Relaxed structures: Fm-3m Ir(100) on Pnma NiSi(001)

7 cells of Ir(100) on 3 of NiSi(001), with [01-3] along [1-10]; the film is strained by +3.2% and −3.8% in the plane and +0.2% along its normal. The learned potential PET-MAD placed the film on the substrate, for up to three pairs of terminations. DFT then relaxed up to 6 Å on each side of the interface, with the rest of the substrate held and the rest of the film rigid, and the same atoms of each slab alone.

The strained slab of Fm-3m Ir(100) alone (Ir49), relaxed in r2SCAN+rVV10:
49
Lattice="3.3285 5.109 0 -6.657 5.109 0 0 0 25.6" pbc="T T F"
Ir -1.486 1.314 7.11
Ir 0.891 2.773 7.11
Ir -2.912 3.503 7.11
Ir -0.535 4.962 7.11
Ir -4.339 5.693 7.11
Ir -1.962 7.152 7.11
Ir -3.388 9.342 7.11
Ir 0.416 0.949 8.935
Ir -1.011 3.138 8.936
Ir -4.814 3.868 8.935
Ir 1.367 4.598 8.935
Ir -2.437 5.328 8.936
Ir -0.06 6.788 8.935
Ir -3.864 7.518 8.935
Ir -1.487 1.314 10.879
Ir 0.891 2.774 10.879
Ir -2.913 3.504 10.879
Ir -0.536 4.964 10.879
Ir -4.34 5.694 10.879
Ir -1.962 7.153 10.879
Ir -3.389 9.343 10.879
Ir 0.414 0.95 12.8
Ir -1.012 3.14 12.8
Ir -4.816 3.869 12.8
Ir 1.365 4.599 12.8
Ir -2.439 5.329 12.8
Ir -0.061 6.789 12.8
Ir -3.865 7.519 12.8
Ir -1.487 1.315 14.733
Ir 0.891 2.774 14.733
Ir -2.913 3.504 14.733
Ir -0.536 4.964 14.733
Ir -4.34 5.694 14.733
Ir -1.962 7.154 14.733
Ir -3.389 9.343 14.733
Ir 0.417 0.949 16.658
Ir -1.01 3.139 16.658
Ir -4.814 3.869 16.658
Ir 1.368 4.598 16.658
Ir -2.436 5.328 16.658
Ir -0.059 6.788 16.658
Ir -3.863 7.518 16.658
Ir -1.481 1.313 18.492
Ir 0.896 2.772 18.492
Ir -2.908 3.502 18.492
Ir -0.53 4.962 18.492
Ir -4.334 5.692 18.492
Ir -1.957 7.151 18.492
Ir -3.383 9.341 18.492
